Relaxed structures: Pm-3m SmRh(100) on C2/m Gd3BiO3(20-1)

7 cells of SmRh(100) on 2 of Gd3BiO3(20-1), with [012] along [010]; the film is strained by +2.0% and −4.7% in the plane and +1.6% along its normal. The learned potential PET-MAD placed the film on the substrate, for up to three pairs of terminations. DFT then relaxed up to 6 Å on each side of the interface, with the rest of the substrate held and the rest of the film rigid, and the same atoms of each slab alone.

The interface (16 Bi, 48 Gd, 48 O, 28 Rh and 28 Sm atoms), relaxed in r2SCAN+rVV10:
168
Lattice="-7.8693 0 0 -1.9673 -10.3994 0 0 0 51.84" pbc="T T F"
Bi -5.909 -4.817 6.646
Bi -1.974 -4.817 6.646
Gd -5.902 -1.46 7.724
Gd -1.967 -1.46 7.724
Gd -7.869 -7.624 8.49
Gd -3.935 -7.624 8.49
O -7.869 -1.696 8.669
O -3.935 -1.696 8.669
O -7.869 -10.027 8.94
O -3.934 -10.027 8.94
Gd -7.871 -4.03 9.187
Gd -3.937 -4.03 9.187
O -5.901 -7.988 9.415
O -1.966 -7.988 9.415
O -7.869 -6.078 9.984
O -3.935 -6.078 9.984
Gd -5.901 -10.154 10.124
Gd -1.966 -10.154 10.124
O -5.901 -3.936 10.321
O -1.966 -3.936 10.321
Gd -5.902 -6.286 11.054
Gd -1.967 -6.286 11.054
O -7.869 -1.459 11.75
O -3.934 -1.459 11.75
Gd -5.902 -2.61 12.03
Gd -1.967 -2.61 12.03
Bi -7.869 -8.622 12.59
Bi -3.935 -8.622 12.59
Bi -7.869 -4.8 13.37
Bi -3.935 -4.8 13.37
Gd -7.869 -0.413 13.93
Gd -3.935 -0.413 13.93
O -5.902 -1.522 14.236
O -1.967 -1.522 14.236
Gd -5.902 -7.152 14.967
Gd -1.967 -7.152 14.967
Gd -5.902 -3.397 15.601
Gd -1.967 -3.397 15.601
O -5.902 -9.622 15.811
O -1.967 -9.622 15.811
O -7.869 -7.375 16.067
O -3.935 -7.375 16.067
O -5.902 -5.443 16.463
O -1.967 -5.443 16.463
O -7.869 -3.196 16.719
O -3.935 -3.196 16.719
Gd -7.869 -9.421 16.93
Gd -3.935 -9.421 16.93
Gd -7.869 -5.666 17.563
Gd -3.935 -5.666 17.563
O -5.902 -0.896 18.294
O -1.967 -0.896 18.294
Gd -7.869 -2.006 18.601
Gd -3.935 -2.006 18.601
Bi -5.902 -8.018 19.16
Bi -1.967 -8.018 19.16
Bi -5.902 -4.196 19.94
Bi -1.967 -4.196 19.94
Gd -7.869 -10.208 20.5
Gd -3.935 -10.208 20.5
O -7.869 -0.918 20.806
O -3.935 -0.918 20.806
Gd -7.869 -6.547 21.537
Gd -3.935 -6.547 21.537
Gd -7.869 -2.792 22.171
Gd -3.935 -2.792 22.171
O -7.869 -9.017 22.381
O -3.935 -9.017 22.381
O -5.902 -6.77 22.637
O -1.967 -6.77 22.637
O -7.869 -4.839 23.033
O -3.935 -4.839 23.033
O -5.902 -2.591 23.289
O -1.967 -2.591 23.289
Gd -5.902 -8.816 23.5
Gd -1.967 -8.816 23.5
Gd -5.902 -5.062 24.133
Gd -1.967 -5.062 24.133
O -7.869 -0.292 24.864
O -3.935 -0.292 24.864
Gd -5.902 -1.401 25.171
Gd -1.967 -1.401 25.171
Bi -7.869 -7.413 25.73
Bi -3.935 -7.413 25.73
Bi -7.869 -3.591 26.51
Bi -3.935 -3.591 26.51
Gd -5.889 -9.609 26.978
Gd -1.993 -9.6 26.985
O -1.969 -0.312 27.312
O -5.91 -0.257 27.372
Gd -5.915 -5.893 28.132
Gd -1.978 -5.914 28.157
O -5.88 -8.328 28.8
O -2.043 -8.391 28.871
Gd -5.911 -2.026 28.914
Gd -1.938 -2.021 28.894
O -7.861 -6.198 29.277
O -3.969 -6.182 29.287
O -1.951 -4.198 29.619
O -5.918 -4.215 29.675
Gd -7.872 -8.412 29.765
O -3.913 -2.244 29.942
Gd -3.987 -8.329 29.97
O -7.865 -2.164 30.033
O -5.838 -0.221 30.489
O -1.999 -0.18 30.489
Gd -7.869 -4.371 30.727
Gd -3.918 -4.37 30.675
Gd -3.929 -0.802 31.615
Gd -7.889 -0.534 31.576
Bi -1.972 -6.73 32.054
Bi -6.251 -7.81 32.343
Rh -2.25 -4.205 33.247
Rh -3.788 -8.126 33.3
Rh -7.677 -5.753 33.385
Rh -5.611 -3.027 33.362
Rh -8.734 -8.729 33.608
Rh -1.015 -1.753 33.746
Rh -5.9 -10.083 34.064
Sm -4.759 -5.361 34.349
Sm -6.284 -0.768 35.111
Sm -7.847 -3.768 35.231
Sm -3.318 -2.402 35.213
Sm -3.411 -9.77 35.317
Sm -1.844 -6.644 35.3
Sm -6.536 -7.965 35.488
Rh -8.922 -8.936 37.025
Rh -4.127 -7.378 37.042
Rh -5.586 -3.023 36.999
Rh -0.796 -1.563 37.031
Rh -3.92 -0.067 37.038
Rh -7.277 -5.877 37.122
Rh -2.515 -4.484 37.062
Sm -3.473 -9.671 38.77
Sm -6.565 -8.186 38.77
Sm -1.787 -6.7 38.77
Sm -4.878 -5.215 38.77
Sm -7.97 -3.729 38.77
Sm -3.192 -2.243 38.77
Sm -6.284 -0.758 38.77
Rh -8.954 -8.929 40.532
Rh -4.176 -7.443 40.532
Rh -7.267 -5.957 40.532
Rh -2.49 -4.472 40.532
Rh -5.581 -2.986 40.532
Rh -0.803 -1.5 40.532
Rh -3.895 -0.015 40.532
Sm -3.47 -9.672 42.184
Sm -6.562 -8.186 42.184
Sm -1.784 -6.7 42.184
Sm -4.876 -5.215 42.184
Sm -7.967 -3.729 42.184
Sm -3.189 -2.244 42.184
Sm -6.281 -0.758 42.184
Rh -8.956 -8.934 43.977
Rh -4.178 -7.448 43.977
Rh -7.269 -5.962 43.977
Rh -2.492 -4.477 43.977
Rh -5.583 -2.991 43.977
Rh -0.805 -1.505 43.977
Rh -3.897 -0.02 43.977
Sm -3.47 -9.676 45.524
Sm -6.562 -8.191 45.524
Sm -1.784 -6.705 45.524
Sm -4.875 -5.219 45.524
Sm -7.967 -3.734 45.524
Sm -3.189 -2.248 45.524
Sm -6.281 -0.762 45.524

The strained slab of Pm-3m SmRh(100) alone (28 Rh and 28 Sm atoms), relaxed in r2SCAN+rVV10:
56
Lattice="-7.8693 0 0 -1.9673 -10.3994 0 0 0 25.6" pbc="T T F"
Rh -5.912 -10.362 6.978
Rh -9.002 -8.873 6.978
Rh -4.224 -7.388 6.978
Rh -7.319 -5.906 6.979
Rh -2.542 -4.419 6.979
Rh -5.631 -2.933 6.978
Rh -0.855 -1.448 6.977
Sm -3.522 -9.618 8.262
Sm -6.613 -8.133 8.264
Sm -1.837 -6.646 8.267
Sm -4.929 -5.161 8.265
Sm -8.02 -3.675 8.263
Sm -3.243 -2.19 8.266
Sm -6.334 -0.704 8.263
Rh -5.911 -10.36 10.076
Rh -9.002 -8.874 10.076
Rh -4.225 -7.389 10.076
Rh -7.316 -5.903 10.076
Rh -2.539 -4.417 10.076
Rh -5.631 -2.931 10.076
Rh -0.852 -1.446 10.075
Sm -3.521 -9.615 11.764
Sm -6.612 -8.13 11.764
Sm -1.834 -6.644 11.764
Sm -4.926 -5.158 11.764
Sm -8.017 -3.673 11.764
Sm -3.24 -2.187 11.764
Sm -6.331 -0.701 11.764
Rh -5.91 -10.358 13.526
Rh -9.001 -8.872 13.526
Rh -4.223 -7.387 13.526
Rh -7.315 -5.901 13.526
Rh -2.537 -4.415 13.526
Rh -5.628 -2.93 13.526
Rh -0.851 -1.444 13.526
Sm -3.518 -9.616 15.178
Sm -6.609 -8.13 15.178
Sm -1.832 -6.644 15.178
Sm -4.923 -5.159 15.178
Sm -8.015 -3.673 15.178
Sm -3.237 -2.187 15.178
Sm -6.328 -0.702 15.178
Rh -5.912 -10.363 16.971
Rh -9.003 -8.877 16.971
Rh -4.225 -7.392 16.971
Rh -7.317 -5.906 16.971
Rh -2.539 -4.42 16.971
Rh -5.631 -2.935 16.971
Rh -0.853 -1.449 16.971
Sm -3.518 -9.62 18.517
Sm -6.609 -8.134 18.517
Sm -1.831 -6.649 18.517
Sm -4.923 -5.163 18.517
Sm -8.015 -3.677 18.517
Sm -3.237 -2.192 18.517
Sm -6.328 -0.706 18.517

The interface (16 Bi, 48 Gd, 48 O, 28 Rh and 28 Sm atoms), relaxed in r2SCAN+rVV10:
168
Lattice="-7.8693 0 0 -1.9673 -10.3994 0 0 0 53.76" pbc="T T F"
Bi -5.909 -4.817 7.166
Bi -1.974 -4.817 7.166
Gd -5.902 -1.46 8.245
Gd -1.967 -1.46 8.245
Gd -7.869 -7.624 9.011
Gd -3.935 -7.624 9.011
O -7.869 -1.696 9.19
O -3.935 -1.696 9.19
O -7.869 -10.027 9.46
O -3.934 -10.027 9.46
Gd -7.871 -4.03 9.707
Gd -3.937 -4.03 9.707
O -5.901 -7.988 9.936
O -1.966 -7.988 9.936
O -7.869 -6.078 10.505
O -3.935 -6.078 10.505
Gd -5.901 -10.154 10.645
Gd -1.966 -10.154 10.645
O -5.901 -3.936 10.842
O -1.966 -3.936 10.842
Gd -5.902 -6.286 11.574
Gd -1.967 -6.286 11.574
O -7.869 -1.459 12.27
O -3.934 -1.459 12.27
Gd -5.902 -2.61 12.551
Gd -1.967 -2.61 12.551
Bi -7.869 -8.622 13.111
Bi -3.935 -8.622 13.111
Bi -7.869 -4.8 13.89
Bi -3.935 -4.8 13.89
Gd -7.869 -0.413 14.45
Gd -3.935 -0.413 14.45
O -5.902 -1.522 14.757
O -1.967 -1.522 14.757
Gd -5.902 -7.152 15.488
Gd -1.967 -7.152 15.488
Gd -5.902 -3.397 16.121
Gd -1.967 -3.397 16.121
O -5.902 -9.622 16.332
O -1.967 -9.622 16.332
O -7.869 -7.375 16.588
O -3.935 -7.375 16.588
O -5.902 -5.443 16.984
O -1.967 -5.443 16.984
O -7.869 -3.196 17.24
O -3.935 -3.196 17.24
Gd -7.869 -9.421 17.45
Gd -3.935 -9.421 17.45
Gd -7.869 -5.666 18.083
Gd -3.935 -5.666 18.083
O -5.902 -0.896 18.815
O -1.967 -0.896 18.815
Gd -7.869 -2.006 19.121
Gd -3.935 -2.006 19.121
Bi -5.902 -8.018 19.681
Bi -1.967 -8.018 19.681
Bi -5.902 -4.196 20.46
Bi -1.967 -4.196 20.46
Gd -7.869 -10.208 21.02
Gd -3.935 -10.208 21.02
O -7.869 -0.918 21.327
O -3.935 -0.918 21.327
Gd -7.869 -6.547 22.058
Gd -3.935 -6.547 22.058
Gd -7.869 -2.792 22.691
Gd -3.935 -2.792 22.691
O -7.869 -9.017 22.902
O -3.935 -9.017 22.902
O -5.902 -6.77 23.158
O -1.967 -6.77 23.158
O -7.869 -4.839 23.554
O -3.935 -4.839 23.554
O -5.902 -2.591 23.81
O -1.967 -2.591 23.81
Gd -5.902 -8.816 24.02
Gd -1.967 -8.816 24.02
Gd -5.902 -5.062 24.653
Gd -1.967 -5.062 24.653
O -7.869 -0.292 25.385
O -3.935 -0.292 25.385
Gd -5.902 -1.401 25.691
Gd -1.967 -1.401 25.691
Bi -7.869 -7.413 26.251
Bi -3.935 -7.413 26.251
Bi -7.869 -3.591 27.03
Bi -3.935 -3.591 27.03
Gd -5.901 -9.604 27.534
Gd -1.975 -9.608 27.542
O -5.902 -0.319 27.846
O -1.972 -0.324 27.836
Gd -5.904 -5.92 28.593
Gd -1.987 -5.939 28.608
O -2.007 -8.375 29.414
O -5.889 -8.328 29.374
Gd -5.907 -2.104 29.356
Gd -1.975 -2.076 29.355
O -7.865 -6.189 29.723
O -3.961 -6.188 29.754
O -1.978 -4.23 30.136
O -5.91 -4.269 30.211
Gd -7.871 -8.287 30.441
Gd -3.96 -8.265 30.543
O -7.881 -2.259 30.505
O -3.937 -2.25 30.484
O -5.924 -0.217 30.919
O -1.962 -0.187 30.984
Gd -7.904 -4.479 31.175
Gd -3.922 -4.467 31.181
Gd -7.847 -0.645 31.931
Gd -3.953 -0.646 31.963
Bi -1.931 -6.68 32.819
Bi -6.063 -7.965 32.993
Sm -8.763 -8.79 35.225
Sm -7.188 -5.764 35.199
Sm -2.438 -4.219 35.164
Sm -5.556 -2.659 35.205
Sm -3.982 -7.209 35.29
Sm -0.746 -1.35 35.444
Sm -5.696 -10.141 35.491
Rh -4.81 -4.978 36.825
Rh -3.282 -9.415 36.954
Rh -6.544 -7.939 37.043
Rh -1.607 -6.467 36.95
Rh -7.903 -3.578 36.955
Rh -3.153 -2.09 36.988
Rh -6.17 -0.539 37.049
Sm -4.095 -7.212 38.745
Sm -2.408 -4.283 38.719
Sm -5.494 -2.789 38.739
Sm -5.762 -10.199 38.832
Sm -8.866 -8.705 38.771
Sm -7.178 -5.733 38.754
Sm -0.714 -1.309 38.808
Rh -3.384 -9.46 40.533
Rh -6.475 -7.975 40.533
Rh -1.698 -6.489 40.533
Rh -4.789 -5.003 40.533
Rh -7.881 -3.518 40.533
Rh -3.103 -2.032 40.533
Rh -6.194 -0.546 40.533
Sm -5.773 -10.203 42.294
Sm -8.864 -8.717 42.294
Sm -4.087 -7.232 42.294
Sm -7.178 -5.746 42.294
Sm -2.4 -4.261 42.294
Sm -5.492 -2.775 42.294
Sm -0.714 -1.289 42.294
Rh -3.385 -9.462 43.92
Rh -6.477 -7.976 43.92
Rh -1.699 -6.491 43.92
Rh -4.79 -5.005 43.92
Rh -7.882 -3.519 43.92
Rh -3.104 -2.034 43.92
Rh -6.196 -0.548 43.92
Sm -5.777 -10.21 45.691
Sm -8.868 -8.725 45.691
Sm -4.09 -7.239 45.691
Sm -7.182 -5.754 45.691
Sm -2.404 -4.268 45.691
Sm -5.496 -2.782 45.691
Sm -0.718 -1.297 45.691
Rh -3.39 -9.469 46.975
Rh -6.481 -7.983 46.975
Rh -1.704 -6.498 46.975
Rh -4.795 -5.012 46.975
Rh -7.887 -3.526 46.975
Rh -3.109 -2.041 46.975
Rh -6.2 -0.555 46.975

The strained slab of Pm-3m SmRh(100) alone (28 Rh and 28 Sm atoms), relaxed in r2SCAN+rVV10:
56
Lattice="-7.8693 0 0 -1.9673 -10.3994 0 0 0 25.6" pbc="T T F"
Sm -5.839 -10.152 6.904
Sm -8.932 -8.667 6.904
Sm -4.154 -7.181 6.905
Sm -7.246 -5.695 6.904
Sm -2.468 -4.21 6.905
Sm -5.559 -2.724 6.904
Sm -0.782 -1.239 6.905
Rh -3.453 -9.41 8.457
Rh -6.547 -7.925 8.457
Rh -1.768 -6.439 8.457
Rh -4.86 -4.953 8.457
Rh -7.95 -3.467 8.457
Rh -3.175 -1.982 8.457
Rh -6.265 -0.496 8.457
Sm -5.845 -10.152 10.334
Sm -8.936 -8.667 10.334
Sm -4.159 -7.181 10.335
Sm -7.25 -5.696 10.335
Sm -2.472 -4.21 10.335
Sm -5.564 -2.724 10.335
Sm -0.786 -1.239 10.334
Rh -3.456 -9.409 12.068
Rh -6.547 -7.923 12.068
Rh -1.769 -6.438 12.068
Rh -4.861 -4.952 12.068
Rh -7.953 -3.467 12.068
Rh -3.175 -1.981 12.068
Rh -6.266 -0.495 12.068
Sm -5.845 -10.152 13.83
Sm -8.936 -8.666 13.83
Sm -4.158 -7.181 13.83
Sm -7.25 -5.695 13.83
Sm -2.472 -4.21 13.83
Sm -5.564 -2.724 13.83
Sm -0.786 -1.238 13.83
Rh -3.457 -9.411 15.455
Rh -6.548 -7.925 15.455
Rh -1.771 -6.44 15.455
Rh -4.862 -4.954 15.455
Rh -7.954 -3.468 15.455
Rh -3.176 -1.983 15.455
Rh -6.268 -0.497 15.455
Sm -5.848 -10.159 17.227
Sm -8.94 -8.674 17.227
Sm -4.162 -7.188 17.227
Sm -7.254 -5.703 17.227
Sm -2.476 -4.217 17.227
Sm -5.567 -2.731 17.227
Sm -0.79 -1.246 17.227
Rh -3.462 -9.418 18.511
Rh -6.553 -7.932 18.511
Rh -1.775 -6.447 18.511
Rh -4.867 -4.961 18.511
Rh -7.958 -3.475 18.511
Rh -3.181 -1.99 18.511
Rh -6.272 -0.504 18.511
